Relaxed point defects in CaIn2As2 (P63/mmc)

Each is one defect in a periodic cell, named by the atoms that it adds and removes. Nearby atoms may have rearranged, and its site needn't be the most stable one. Unless it was free, the lattice is the bulk crystal's, which may come from another functional.

One In vacancy (As28Ca14In27, charge -3), relaxed in r2SCAN+rVV10:
69
Lattice="8.3102 7.1968 0 -2.0775 10.7952 0 0 0 17.6954" pbc="T T T"
Ca 2.074 3.549 0.132
Ca -0.001 7.221 0.096
Ca 4.151 7.199 0.063
Ca -2.035 10.82 0.125
Ca 2.029 10.827 0.132
Ca 6.252 10.786 0.102
Ca 4.136 14.382 0.098
As 0.025 2.38 1.829
As 6.23 6.019 1.848
As -0.004 9.63 1.825
As 4.13 9.589 1.85
As 2.049 13.179 1.829
As 2.092 5.987 1.852
As 6.237 13.198 1.858
In 0.012 4.724 3.019
In 4.176 4.723 3.023
In 2.006 8.426 3.025
In 6.291 8.445 3.024
In 4.098 12.031 3.018
In 6.298 15.637 3.017
In 0.017 12.005 5.092
In 0.004 4.756 5.809
In 4.18 4.759 5.81
In 2.041 8.403 5.811
In 6.259 8.427 5.811
In 4.129 12.017 5.81
In 6.274 15.613 5.809
As 0.029 2.376 7.022
As 2.085 5.986 7.028
As 6.234 6.011 7.032
As -0.002 9.636 7.021
As 4.138 9.594 7.03
As 2.045 13.175 7.024
As 6.234 13.196 7.026
Ca 2.072 3.56 8.772
Ca 0.001 7.221 8.784
Ca 4.154 7.196 8.816
Ca -2.043 10.811 8.773
Ca 2.043 10.817 8.772
Ca 6.252 10.783 8.785
Ca 4.137 14.381 8.786
As 0.004 4.798 10.649
As 4.16 11.985 10.647
As 6.231 15.589 10.65
As 4.152 4.79 10.651
As 2.081 8.399 10.654
As 6.242 8.386 10.653
As 0.002 11.991 10.682
In -0.011 2.407 11.894
In 2.069 5.997 11.886
In 6.224 5.988 11.887
In -0.014 9.584 11.893
In 4.156 9.594 11.885
In 2.085 13.189 11.893
In 6.225 13.19 11.89
In -0.012 2.409 14.69
In 2.068 6.004 14.685
In 6.22 5.988 14.686
In -0.015 9.587 14.69
In 4.158 9.595 14.685
In 2.084 13.191 14.691
In 6.224 13.191 14.696
As 0.009 4.799 15.913
As 4.147 4.795 15.909
As 2.085 8.404 15.906
As 6.239 8.385 15.908
As 0.002 11.993 15.882
As 4.156 11.982 15.916
As 6.227 15.594 15.912

One In vacancy (As28Ca14In27, charge -2, atomic moments summing to 0.5 μB), relaxed in r2SCAN+rVV10:
69
Lattice="8.3102 7.1968 0 -2.0775 10.7952 0 0 0 17.6954" pbc="T T T"
Ca 4.151 7.199 0.044
Ca 2.079 3.547 0.129
Ca 0.001 7.241 0.101
Ca -2.032 10.814 0.122
Ca 2.032 10.823 0.129
Ca 6.272 10.773 0.105
Ca 4.116 14.373 0.104
As 2.094 5.985 1.841
As 6.232 6.016 1.837
As 4.138 9.586 1.84
As 6.238 13.194 1.839
As 0.06 2.358 1.889
As -0.001 9.663 1.883
As 2.02 13.157 1.891
In 0.01 4.734 3
In 4.182 4.733 3.007
In 2.021 8.414 3.007
In 6.284 8.436 3.011
In 4.115 12.023 2.999
In 6.292 15.622 2.997
In 0.004 12.002 5.376
In 0.003 4.796 5.786
In 4.181 4.8 5.788
In 2.08 8.383 5.789
In 6.231 8.407 5.791
In 4.166 11.997 5.784
In 6.242 15.589 5.784
As 0.032 2.377 6.97
As 2.084 5.989 7.034
As 6.236 6.008 7.038
As -0.001 9.642 6.956
As 4.145 9.594 7.036
As 2.04 13.171 6.955
As 6.232 13.195 7.035
Ca 2.08 3.573 8.792
Ca 0 7.209 8.789
Ca 4.153 7.197 8.828
Ca -2.052 10.803 8.796
Ca 2.056 10.809 8.79
Ca 6.244 10.787 8.794
Ca 4.142 14.388 8.79
As 0 4.796 10.634
As 4.154 4.786 10.647
As 2.069 8.401 10.644
As 6.241 8.398 10.646
As 4.156 11.993 10.631
As 6.233 15.587 10.635
As 0.002 11.994 10.668
In -0.009 2.408 11.895
In 2.064 5.995 11.881
In 6.229 5.994 11.882
In -0.018 9.589 11.895
In 4.146 9.601 11.88
In 2.082 13.188 11.897
In 6.223 13.19 11.889
In -0.011 2.416 14.691
In 2.062 6.003 14.683
In 6.224 5.993 14.685
In -0.023 9.589 14.691
In 4.151 9.604 14.684
In 2.084 13.188 14.694
In 6.221 13.193 14.701
As 0.007 4.802 15.917
As 4.146 4.795 15.899
As 2.08 8.405 15.899
As 6.237 8.392 15.901
As 0 11.993 15.886
As 4.157 11.983 15.923
As 6.222 15.594 15.915

One As vacancy (As27Ca14In28, charge -1), relaxed in r2SCAN+rVV10:
69
Lattice="8.3102 7.1968 0 -2.0775 10.7952 0 0 0 17.6954" pbc="T T T"
Ca 2.165 3.578 0.006
Ca -2.014 10.741 0.025
Ca 6.112 10.841 0.043
Ca -0.002 7.179 0.066
Ca 4.129 7.173 0.073
Ca 2.061 10.82 0.076
Ca 4.181 14.452 0.055
As 4.074 9.539 1.848
As 2.127 13.281 1.827
As 1.934 5.814 1.89
As 6.3 6.226 1.898
As 0.022 9.592 1.853
As 6.208 13.207 1.853
In -0.356 12.267 2.68
In -0.237 4.289 2.942
In 4.192 4.881 3.036
In 6.48 8.863 2.956
In 4.104 11.988 3.016
In 6.239 15.632 3.04
In 1.999 8.279 3.056
In -0.003 12.011 5.57
In 0.018 4.723 5.734
In 6.301 8.42 5.747
In 4.191 4.788 5.813
In 2.087 8.371 5.823
In 4.158 11.984 5.796
In 6.265 15.582 5.813
As 2.069 5.959 7.019
As 6.253 6.016 7.022
As 0.017 9.629 7.002
As 4.172 9.577 7.015
As 2.063 13.17 7.001
As 6.252 13.17 7.008
As 0.045 2.369 7.074
Ca 2.091 3.578 8.82
Ca 0.008 7.199 8.801
Ca 4.158 7.186 8.812
Ca -2.055 10.788 8.82
Ca 2.085 10.793 8.812
Ca 6.257 10.777 8.804
Ca 4.157 14.38 8.798
As 0.011 4.793 10.659
As 4.167 4.796 10.673
As 2.09 8.383 10.67
As 6.237 8.388 10.656
As 0.013 11.983 10.669
As 4.17 11.981 10.667
As 6.238 15.573 10.666
In -0.003 2.392 11.873
In 2.069 5.985 11.9
In 6.239 6 11.888
In 0 9.585 11.88
In 4.161 9.586 11.899
In 2.085 13.187 11.878
In 6.24 13.177 11.894
In -0.016 2.395 14.662
In 2.056 5.995 14.698
In 6.249 6.019 14.681
In 0.017 9.589 14.667
In 4.161 9.586 14.698
In 2.066 13.204 14.663
In 6.233 13.17 14.689
As 4.172 4.81 15.891
As 2.082 8.394 15.924
As -0.001 11.996 15.893
As 4.136 12.005 15.903
As 6.254 15.589 15.889
As -0.007 4.755 15.956
As 6.257 8.408 15.959

One As vacancy (As27Ca14In28, charge -2, atomic moments summing to 0.5 μB), relaxed in r2SCAN+rVV10:
69
Lattice="8.3102 7.1968 0 -2.0775 10.7952 0 0 0 17.6954" pbc="T T T"
Ca 2.136 3.605 0.083
Ca -0.001 7.184 0.1
Ca 4.14 7.192 0.097
Ca -2.055 10.749 0.103
Ca 2.054 10.804 0.102
Ca 6.152 10.833 0.106
Ca 4.163 14.425 0.095
As 4.104 9.573 1.843
As 2.095 13.212 1.837
As 2.026 5.929 1.869
As 6.24 6.092 1.872
As 0.014 9.577 1.86
As 6.228 13.213 1.865
In 1.656 1.476 2.697
In -0.092 4.274 2.827
In 6.608 8.764 2.808
In 4.177 4.818 3.028
In 2.051 8.342 3.049
In 4.134 11.988 3.013
In 6.231 15.616 3.032
In 6.291 8.427 5.649
In -0.019 12.016 5.575
In 0.014 4.744 5.657
In 4.181 4.79 5.809
In 2.089 8.381 5.82
In 4.157 11.987 5.796
In 6.25 15.588 5.809
As 0.021 2.386 7.047
As 2.063 5.968 7.02
As 6.241 6.03 7.015
As 0.01 9.626 7.007
As 4.178 9.579 7.015
As 2.057 13.17 7.008
As 6.253 13.174 7.008
Ca 2.076 3.582 8.796
Ca 0.003 7.198 8.789
Ca 4.158 7.19 8.802
Ca -2.065 10.802 8.794
Ca 2.084 10.791 8.801
Ca 6.255 10.781 8.785
Ca 4.155 14.389 8.78
As 0.006 4.795 10.659
As 4.164 4.793 10.67
As 2.084 8.386 10.672
As 6.236 8.389 10.657
As 0.01 11.988 10.662
As 4.166 11.986 10.665
As 6.235 15.581 10.663
In -0.004 2.395 11.88
In 2.069 5.985 11.903
In 6.234 5.999 11.898
In -0.006 9.593 11.892
In 4.159 9.589 11.904
In 2.078 13.186 11.896
In 6.235 13.184 11.901
In -0.015 2.399 14.677
In 2.054 5.993 14.705
In 6.241 6.013 14.702
In 0.001 9.601 14.689
In 4.159 9.589 14.708
In 2.06 13.194 14.694
In 6.226 13.179 14.707
As 4.159 4.803 15.907
As 2.076 8.395 15.919
As -0.019 12.003 15.93
As 4.142 11.995 15.92
As 6.246 15.593 15.913
As -0.006 4.763 15.959
As 6.258 8.41 15.962

One interstitial In atom (As28Ca14In29, charge +3), relaxed in r2SCAN+rVV10:
71
Lattice="8.3102 7.1968 0 -2.0775 10.7952 0 0 0 17.6954" pbc="T T T"
As 0.006 2.411 1.826
As 2.081 5.989 1.8
As 6.226 6.004 1.829
As 0.009 9.594 1.836
As 4.081 9.615 1.793
As 6.236 13.129 1.793
As 2.142 13.225 1.791
In 6.131 8.468 2.919
In 0.123 12.062 2.929
In 6.237 15.465 2.922
In 0.04 4.804 3.035
In 4.149 4.815 3.032
In 2.07 8.356 3.036
In 4.168 11.983 3.032
In 0.006 0.005 4.431
In 0.042 4.804 5.81
In 4.151 4.816 5.813
In 2.07 8.355 5.807
In 4.169 11.983 5.811
In 6.128 8.47 5.926
In 0.128 12.064 5.913
In 6.239 15.461 5.921
As 0.008 2.411 7.017
As 2.082 5.989 7.045
As 6.228 6.004 7.015
As 0.01 9.596 7.007
As 4.078 9.616 7.051
As 6.237 13.127 7.052
As 2.145 13.226 7.054
Ca 2.08 3.618 8.9
Ca 0.026 7.192 8.896
Ca 4.139 7.181 8.903
Ca -2.069 10.796 8.889
Ca 2.058 10.806 8.938
Ca 6.231 10.764 8.922
Ca 4.176 14.413 8.932
As -0.009 4.801 10.658
As 4.154 4.8 10.674
As 2.075 8.403 10.671
As 6.231 8.387 10.66
As -0.01 12.01 10.663
As 4.155 12.001 10.66
As 6.246 15.599 10.66
In -0.023 2.409 11.887
In 2.059 6.003 11.887
In 6.231 5.994 11.889
In -0.009 9.615 11.889
In 4.149 9.6 11.887
In 2.064 13.198 11.888
In 6.224 13.203 11.887
In -0.023 2.408 14.653
In 2.058 6.003 14.652
In 6.23 5.993 14.654
In -0.009 9.613 14.653
In 4.148 9.599 14.653
In 2.063 13.197 14.652
In 6.223 13.203 14.653
As -0.009 4.801 15.881
As 4.152 4.799 15.866
As 2.075 8.402 15.868
As 6.229 8.387 15.879
As -0.011 12.009 15.877
As 4.155 12.001 15.88
As 6.245 15.599 15.881
Ca 2.078 3.618 17.639
Ca 0.025 7.191 17.643
Ca 4.139 7.18 17.636
Ca 2.059 10.805 17.602
Ca 6.23 10.764 17.617
Ca 4.175 14.412 17.608
Ca -2.071 10.796 17.651

One interstitial In atom (As28Ca14In29, charge -1), relaxed in r2SCAN+rVV10:
71
Lattice="8.3102 7.1968 0 -2.0775 10.7952 0 0 0 17.6954" pbc="T T T"
Ca -0.004 7.21 0.008
Ca 8.28 7.198 -0.001
Ca 2.05 10.804 0.043
Ca 4.125 14.324 0.072
As 2.209 5.972 1.616
As -0.168 2.461 1.764
As 6.214 5.925 1.751
As -0.056 9.602 1.828
As 1.996 13.158 1.813
As 6.288 13.189 1.788
As 4.128 9.634 1.888
In 4.166 4.733 3.023
In 0.205 4.937 2.973
In 2.019 8.263 3.015
In 6.192 8.251 3.037
In -0.233 12.082 2.966
In 6.207 15.537 3.017
In 5.702 11.284 3.744
In 2.56 11.239 3.792
In -0.013 4.847 5.781
In 4.103 4.879 5.822
In 2.052 8.452 5.795
In 6.202 8.49 5.806
In -0.008 12.041 5.767
In 6.196 15.639 5.805
In 4.14 12.215 5.959
As -0.033 2.46 7.025
As 6.194 6.041 7.043
As -0.04 9.655 7.005
As 2.049 6.052 7.088
As 4.116 9.656 7.056
As 1.958 13.304 7.116
As 6.3 13.29 7.131
Ca 8.278 7.246 8.814
Ca 4.133 7.251 8.842
Ca 6.213 10.842 8.839
Ca 2.035 10.851 8.82
Ca 4.123 14.467 8.848
Ca 2.008 3.674 8.894
Ca 0.011 7.281 8.881
As 4.124 12.045 10.641
As 4.127 4.849 10.677
As -0.036 4.856 10.692
As 6.217 8.437 10.663
As 2.061 8.453 10.679
As -0.038 12.022 10.659
As 6.205 15.649 10.664
In -0.03 2.442 11.883
In 6.2 6.046 11.894
In 2.049 6.052 11.905
In -0.038 9.638 11.899
In 4.137 9.654 11.868
In 2.033 13.232 11.864
In 6.179 13.25 11.882
In 4.124 9.616 14.643
In 2.034 13.212 14.641
In -0.015 2.418 14.654
In 2.06 6.01 14.686
In 6.205 5.996 14.67
In -0.039 9.582 14.676
In 6.193 13.208 14.659
As -0.029 4.812 15.869
As 4.144 4.791 15.892
As 2.073 8.419 15.888
As 6.222 8.42 15.856
As -0.022 11.986 15.869
As 4.109 12.008 15.862
As 6.198 15.587 15.903
Ca 2.041 3.549 17.676
Ca 4.203 7.244 17.655
Ca 6.154 10.85 17.666

One interstitial In atom (As28Ca14In29, charge -3), relaxed in r2SCAN+rVV10:
71
Lattice="8.3102 7.1968 0 -2.0775 10.7952 0 0 0 17.6954" pbc="T T T"
Ca 4.118 7.209 0.021
Ca 8.241 7.208 0.036
Ca 2.001 10.816 0.037
Ca 4.089 14.413 0.023
As -0.122 2.458 1.718
As 1.903 13.235 1.724
As 6.267 13.243 1.732
As 2.049 6.017 1.772
As 6.169 5.996 1.799
As -0.067 9.585 1.759
As 4.084 9.617 1.772
In 4.075 12.15 2.91
In 4.087 4.794 3.037
In 2.007 8.45 3.045
In 6.182 8.468 3.016
In 6.193 15.606 3.034
In -0.036 4.787 3.095
In -0.159 11.974 3.118
In 2.479 11.273 5.139
In 5.681 11.282 5.127
In 4.25 4.639 5.849
In 6.26 8.246 5.788
In 2.007 8.268 5.834
In 6.253 15.596 5.842
In 1.954 1.697 5.949
In 0.15 5 5.924
As 4.146 9.612 6.917
As -0.02 9.683 6.99
As 6.246 5.963 7.092
As 6.163 13.23 7.055
As -0.319 2.539 7.161
As 2.271 5.931 7.181
As 2.518 13.172 7.162
Ca 2.15 3.508 8.729
Ca 0.008 7.233 8.741
Ca 0.006 0.067 8.78
Ca 4.22 7.279 8.835
Ca 2.083 10.834 8.772
Ca 6.09 10.939 8.912
Ca 4.226 14.477 8.98
As 0.019 4.835 10.618
As 2.089 8.447 10.624
As 0.004 12.023 10.642
As 4.137 4.842 10.666
As 6.23 8.434 10.679
As 6.281 15.654 10.684
As 4.113 12.033 10.761
In 0.003 2.45 11.842
In 2.054 6.056 11.85
In 6.225 6.025 11.876
In 0.038 9.647 11.878
In 4.139 9.609 11.903
In 6.258 13.229 11.87
In 2.022 13.259 11.9
In -0.047 2.4 14.628
In 2.023 6.014 14.635
In 6.167 13.209 14.647
In 6.179 5.998 14.652
In -0.042 9.601 14.661
In 4.105 9.593 14.674
In 1.986 13.205 14.672
As -0.055 4.808 15.844
As 4.102 4.816 15.871
As 2.044 8.406 15.888
As 6.202 8.401 15.867
As -0.069 11.992 15.887
As 4.087 12.012 15.866
As 6.19 15.605 15.877
Ca 1.977 3.64 17.68
Ca -0.008 7.208 17.685
Ca 6.148 10.835 17.679

One interstitial As atom (As29Ca14In28, charge +1), relaxed in r2SCAN+rVV10:
71
Lattice="8.3102 7.1968 0 -2.0775 10.7952 0 0 0 17.6954" pbc="T T T"
As 4.138 9.645 1.716
As -0.029 9.681 1.733
As 6.275 13.221 1.738
As 2.266 13.31 1.718
As 0.105 2.426 1.779
As 2.077 6.007 1.765
As 6.333 6.192 1.866
In 1.952 8.455 2.941
In 0.008 4.839 3.014
In 4.242 12.014 3.003
In 0.262 12.085 2.962
In 6.333 15.563 3.043
In 4.124 4.857 3.086
As 7.631 7.853 3.257
In 4.872 7.934 3.601
In 0.054 12.002 5.748
In 0.001 4.83 5.785
In 2.08 8.429 5.757
In 4.172 12.025 5.791
In 6.265 15.601 5.818
In 4.168 4.779 5.853
In 6.175 8.363 6.028
As 0.013 2.4 6.937
As 2.08 6.029 6.989
As 0.005 9.634 7.005
As 2.089 13.183 7.047
As 6.241 13.205 7.027
As 6.249 5.948 7.076
As 4.092 9.657 7.078
Ca 2.086 3.621 8.814
Ca 0.014 7.223 8.82
Ca 6.243 10.823 8.835
Ca 4.136 7.21 8.85
Ca -2.047 10.806 8.852
Ca 2.059 10.824 8.888
Ca 4.168 14.373 8.872
As 0.018 4.819 10.621
As 4.162 4.814 10.632
As 6.246 8.415 10.612
As 0.008 12.033 10.65
As 6.252 15.604 10.638
As 2.082 8.405 10.65
As 4.177 12.009 10.658
In -0.01 2.43 11.843
In 6.239 6.017 11.83
In 0 9.62 11.848
In 4.163 9.604 11.844
In 2.079 6.003 11.861
In 2.091 13.223 11.859
In 6.254 13.211 11.859
In 0.025 2.453 14.612
In 2.114 6.021 14.637
In 6.277 6.051 14.603
In 4.189 9.632 14.613
In 0.043 9.651 14.614
In 6.287 13.222 14.633
In 2.138 13.25 14.629
As 2.115 8.434 15.827
As 6.272 8.441 15.835
As 4.207 12.025 15.846
As 0.05 12.056 15.82
As 6.284 15.646 15.826
As 0.049 4.818 15.882
As 4.229 4.856 15.863
Ca 0.061 0.083 17.574
Ca 2.197 3.637 17.629
Ca 0.042 7.241 17.622
Ca 4.17 7.274 17.623
Ca 2.097 10.832 17.62
Ca 4.268 14.429 17.595
Ca 6.267 10.82 17.665

One interstitial As atom (As29Ca14In28, charge +3), relaxed in r2SCAN+rVV10:
71
Lattice="8.3102 7.1968 0 -2.0775 10.7952 0 0 0 17.6954" pbc="T T T"
As 6.301 5.793 1.668
As 2.247 6.139 1.666
As 1.807 13.226 1.724
As 0.003 9.569 1.765
As 4.284 9.705 1.847
As 6.207 13.029 1.847
As -0.096 2.505 1.901
In 4.172 4.795 3.013
In 0.467 5.008 3.137
In 6.235 7.923 3.116
In 2.117 8.486 3.074
In -0.102 11.914 3.104
In 3.716 12.235 3.136
In 6.321 15.516 3.082
As 6.217 10.848 3.162
In 4.164 4.794 5.802
In 2.076 8.385 5.843
In 6.245 15.602 5.849
In 0.012 4.809 5.897
In 6.238 8.38 5.886
In 0.016 11.965 5.86
In 4.15 12 5.905
As -0.004 2.401 6.992
As 2.103 5.995 7.03
As 6.226 5.973 7.025
As 0.005 9.579 7.044
As 4.159 9.595 7.001
As 2.058 13.211 7.03
As 6.231 13.19 7.009
Ca 2.078 3.597 8.885
Ca 0.01 7.197 8.869
Ca 4.161 7.193 8.875
Ca -2.074 10.783 8.858
Ca 2.07 10.789 8.865
Ca 6.238 10.79 8.884
Ca 4.152 14.388 8.879
As 0.003 4.803 10.643
As 4.159 4.795 10.645
As 2.077 8.398 10.642
As 6.239 8.382 10.643
As -0.002 11.977 10.637
As 4.15 11.99 10.635
As 6.241 15.591 10.633
In 0 2.399 11.827
In 2.077 6.005 11.846
In 6.237 5.981 11.848
In 4.153 9.591 11.833
In 2.062 13.186 11.84
In 6.218 13.195 11.833
In -0.009 9.587 11.868
In 0.014 2.402 14.584
In 2.086 6.018 14.608
In 6.247 5.961 14.614
In -0.013 9.574 14.648
In 4.152 9.568 14.594
In 2.045 13.181 14.603
In 6.198 13.205 14.592
As -0.009 4.821 15.79
As 4.158 4.788 15.831
As 6.27 8.381 15.799
As 4.135 11.965 15.802
As 2.105 8.399 15.878
As -0.019 11.995 15.86
As 6.223 15.555 15.895
Ca 2.015 3.674 17.519
Ca 4.269 7.198 17.537
Ca 6.243 10.783 17.475
Ca 0.031 7.185 17.6
Ca -2.069 10.774 17.602
Ca 2.055 10.808 17.6
Ca 4.088 14.28 17.566

One interstitial As atom (As29Ca14In28, charge -1), relaxed in r2SCAN+rVV10:
71
Lattice="8.3102 7.1968 0 -2.0775 10.7952 0 0 0 17.6954" pbc="T T T"
Ca 6.437 10.676 0.318
As 0.512 2.123 0.984
As 2.095 5.942 1.812
As 6.189 6.037 1.786
As -0.011 9.496 1.804
As 4.018 9.616 1.755
As 2.192 13.184 1.786
As 6.236 13.298 1.791
In 0.057 11.964 2.89
In 4.177 4.745 3.023
In 2.042 8.336 3.034
In 4.237 11.995 3.021
As -0.433 2.606 3.146
In 6.178 15.679 3.05
In -0.046 5.2 3.221
In 5.774 8.252 3.207
In 0.008 12 5.698
In 4.159 4.797 5.815
In 2.078 8.399 5.825
In 4.175 11.988 5.812
In 6.191 15.615 5.836
In -0.005 4.961 5.948
In 6.082 8.336 5.935
As -0.034 2.416 6.932
As -0.028 9.614 7.016
As 2.066 13.184 7.016
As 2.137 6.037 7.126
As 6.196 5.96 7.14
As 4.074 9.639 7.132
As 6.162 13.251 7.124
Ca -0.004 0.032 8.821
Ca 2.064 3.587 8.809
Ca -0.003 7.227 8.842
Ca 6.227 10.806 8.811
Ca 4.156 7.221 8.911
Ca 2.016 10.822 8.852
Ca 4.101 14.391 8.897
As -0.004 4.796 10.611
As 6.242 8.434 10.636
As 4.137 11.978 10.623
As 6.231 15.598 10.63
As 4.133 4.797 10.684
As 2.067 8.412 10.653
As -0.018 12.021 10.668
In 6.235 6.027 11.827
In 6.21 13.182 11.823
In -0.02 2.429 11.9
In 2.036 6.009 11.86
In -0.022 9.603 11.852
In 4.14 9.606 11.878
In 2.083 13.187 11.887
In 2.065 5.986 14.625
In 6.317 6.054 14.582
In 0.042 9.581 14.61
In 6.245 13.082 14.588
In 0.014 2.402 14.68
In 4.181 9.566 14.654
In 2.181 13.126 14.651
As 4.27 4.834 15.734
As 6.268 15.483 15.735
As 0.042 11.976 15.811
As 0.013 4.789 15.863
As 2.094 8.375 15.85
As 6.258 8.403 15.88
As 4.235 11.927 15.929
Ca 2.326 3.752 17.492
Ca 6.219 17.706 17.517
Ca 4.187 14.377 17.645
Ca 0.034 7.152 17.663
Ca 4.167 7.233 17.661
Ca 2.021 10.805 17.662

One interstitial As atom (As29Ca14In28, charge -3), loosely relaxed in r2SCAN+rVV10:
71
Lattice="8.3102 7.1968 0 -2.0775 10.7952 0 0 0 17.6954" pbc="T T T"
Ca 0.038 0.122 0.002
Ca 2.128 3.739 0.039
Ca -0.089 7.298 0.033
Ca 4.166 14.475 0.049
Ca 4.171 7.24 0.076
Ca 6.224 10.858 0.09
As 2.091 12.981 1.209
As 6.311 6.119 1.706
As 1.992 6.184 1.687
As 0.092 2.53 1.79
As -0.067 9.741 1.803
As 4.173 9.692 1.852
As 6.207 13.246 1.886
In 0.091 4.904 3.028
In 6.317 8.5 2.985
In 2.015 8.553 2.986
In 0.197 12.276 3.009
In 3.938 12.295 3.024
In 6.207 15.699 3.014
In 4.146 6.161 3.567
As 4.087 3.556 3.82
In 0.063 4.671 5.813
In 2.135 8.222 5.767
In 6.178 8.219 5.759
In 0.045 11.8 5.792
In 4.101 11.838 5.791
In 6.238 15.492 5.811
In 4.137 4.546 6.174
As 0.013 2.26 7.017
As 6.228 13.061 7.002
As 6.282 5.899 7.149
As 0.005 9.421 7.102
As 4.152 9.437 7.073
As 2.026 5.917 7.188
As 2.07 12.875 7.304
Ca -2.032 10.697 8.844
Ca 6.24 10.669 8.767
Ca 4.176 14.229 8.835
Ca 2.056 3.438 8.852
Ca -0.049 7.08 8.871
Ca 4.16 7.074 8.859
Ca 2.071 10.561 8.951
As -0.02 4.668 10.637
As 6.245 8.298 10.637
As 4.171 4.671 10.653
As 2.08 8.241 10.73
As 0.004 11.885 10.721
As 4.188 11.868 10.672
As 6.22 15.483 10.678
In -0.029 2.296 11.903
In 2.063 5.819 11.873
In 6.217 5.913 11.875
In -0.02 9.473 11.906
In 4.178 9.476 11.892
In 2.107 13.082 11.908
In 6.243 13.08 11.895
In 2.059 5.921 14.634
In 6.221 6.044 14.648
In -0.025 2.408 14.671
In -0.018 9.607 14.662
In 4.17 9.605 14.652
In 2.108 13.206 14.691
In 6.249 13.188 14.657
As 4.179 4.831 15.85
As 2.081 8.319 15.78
As 0.007 12.018 15.839
As 6.212 15.609 15.845
As -0.009 4.797 15.903
As 6.229 8.421 15.899
As 4.194 11.989 15.869
Ca 2.083 10.592 17.567

One interstitial As atom (As29Ca14In28, charge +2, atomic moments summing to 0.5 μB), relaxed in r2SCAN+rVV10:
71
Lattice="8.3102 7.1968 0 -2.0775 10.7952 0 0 0 17.6954" pbc="T T T"
As 4.105 9.653 1.703
As 6.282 13.187 1.715
As 2.248 13.31 1.731
As 0.031 2.394 1.817
As 2.084 6.003 1.752
As -0.069 9.691 1.771
As 6.337 6.21 1.866
In 1.927 8.443 2.917
In 0.023 4.842 3.032
In 4.241 12.016 3.009
In 0.25 12.096 2.99
In 6.302 15.496 3.042
In 4.147 4.864 3.071
As 7.637 7.819 3.315
In 4.85 7.999 3.601
In 0.006 4.841 5.799
In 2.099 8.407 5.76
In 0.066 12.013 5.773
In 4.188 12.033 5.791
In 6.268 15.588 5.816
In 4.177 4.803 5.859
In 6.238 8.388 6.056
As 0.046 2.422 6.967
As 2.089 6.029 6.995
As 0.024 9.624 6.974
As 4.118 9.652 7.047
As 2.107 13.202 7.03
As 6.246 13.205 7.035
As 6.267 5.965 7.063
Ca 2.106 3.626 8.842
Ca 0.016 7.222 8.835
Ca 4.146 7.214 8.863
Ca -2.034 10.806 8.863
Ca 2.076 10.819 8.883
Ca 6.252 10.831 8.855
Ca 4.176 14.384 8.88
As 0.026 4.825 10.626
As 4.17 4.819 10.637
As 6.253 8.418 10.614
As 0.018 12.03 10.644
As 6.258 15.606 10.644
As 2.086 8.407 10.651
As 4.178 12.013 10.653
In -0.001 2.43 11.836
In 6.245 6.021 11.828
In 0.006 9.622 11.847
In 4.166 9.609 11.839
In 2.088 6.007 11.865
In 2.094 13.224 11.855
In 6.257 13.209 11.858
In 0.021 2.455 14.603
In 2.109 6.02 14.64
In 6.27 6.042 14.596
In 0.034 9.648 14.613
In 4.175 9.631 14.606
In 2.127 13.249 14.625
In 6.279 13.213 14.635
As 2.105 8.436 15.827
As 6.263 8.437 15.813
As 4.191 12.022 15.847
As 0.039 12.058 15.819
As 6.274 15.637 15.823
As 0.045 4.812 15.881
As 4.225 4.851 15.864
Ca 0.044 0.073 17.532
Ca 2.182 3.635 17.617
Ca 0.035 7.236 17.608
Ca 4.168 7.274 17.593
Ca 2.061 10.832 17.605
Ca 6.25 10.802 17.617
Ca 4.261 14.422 17.585

One interstitial As atom (As29Ca14In28, charge -2, atomic moments summing to 0.5 μB), relaxed in r2SCAN+rVV10:
71
Lattice="8.3102 7.1968 0 -2.0775 10.7952 0 0 0 17.6954" pbc="T T T"
Ca 0.043 0.087 0.015
Ca 2.097 3.67 0.001
Ca 4.166 7.205 0.016
Ca -0.066 7.267 0.019
Ca 4.184 14.432 0.005
Ca 6.231 10.824 0.073
As 2.094 13.007 1.308
As 2.008 6.121 1.688
As 6.303 6.074 1.707
As 0.065 2.484 1.818
As 4.174 9.615 1.829
As -0.051 9.661 1.831
As 6.222 13.213 1.869
In 0.087 4.866 3.042
In 6.293 8.441 3.008
In 2.046 8.474 3.016
In 0.11 12.142 3.035
In 4.039 12.134 3.015
In 6.192 15.639 3.036
In 4.147 5.939 3.428
As 2.027 14.156 3.68
In 0.056 4.715 5.831
In 2.089 8.276 5.813
In 6.223 8.271 5.799
In 0.017 11.836 5.821
In 4.123 11.862 5.802
In 6.225 15.515 5.83
In 4.153 4.707 6.069
As 0.008 2.308 7.038
As 6.227 13.092 7.017
As -0.009 9.46 7.112
As 4.152 9.46 7.07
As 6.295 5.946 7.164
As 2.023 5.954 7.189
As 2.072 12.994 7.201
Ca 2.068 3.49 8.848
Ca 6.231 10.702 8.795
Ca 4.166 14.279 8.836
Ca -0.051 7.112 8.894
Ca 4.161 7.112 8.879
Ca 2.077 10.639 8.906
Ca -2.035 10.735 8.877
As -0.019 4.701 10.653
As 4.166 4.707 10.66
As 2.082 8.297 10.712
As 6.243 8.332 10.66
As 0.011 11.923 10.705
As 4.176 11.906 10.665
As 6.219 15.513 10.688
In -0.015 2.326 11.904
In 2.062 5.876 11.869
In 6.215 5.939 11.882
In -0.015 9.513 11.895
In 4.167 9.52 11.894
In 2.102 13.115 11.9
In 6.232 13.107 11.899
In 2.059 5.938 14.635
In -0.012 2.401 14.676
In 6.223 6.028 14.655
In -0.009 9.601 14.655
In 4.167 9.597 14.661
In 2.103 13.19 14.682
In 6.232 13.183 14.668
As 2.078 8.333 15.804
As -0.01 4.795 15.899
As 4.17 4.81 15.851
As 6.24 8.41 15.899
As 0.014 12 15.857
As 4.18 11.977 15.889
As 6.224 15.607 15.854
Ca 2.079 10.612 17.621
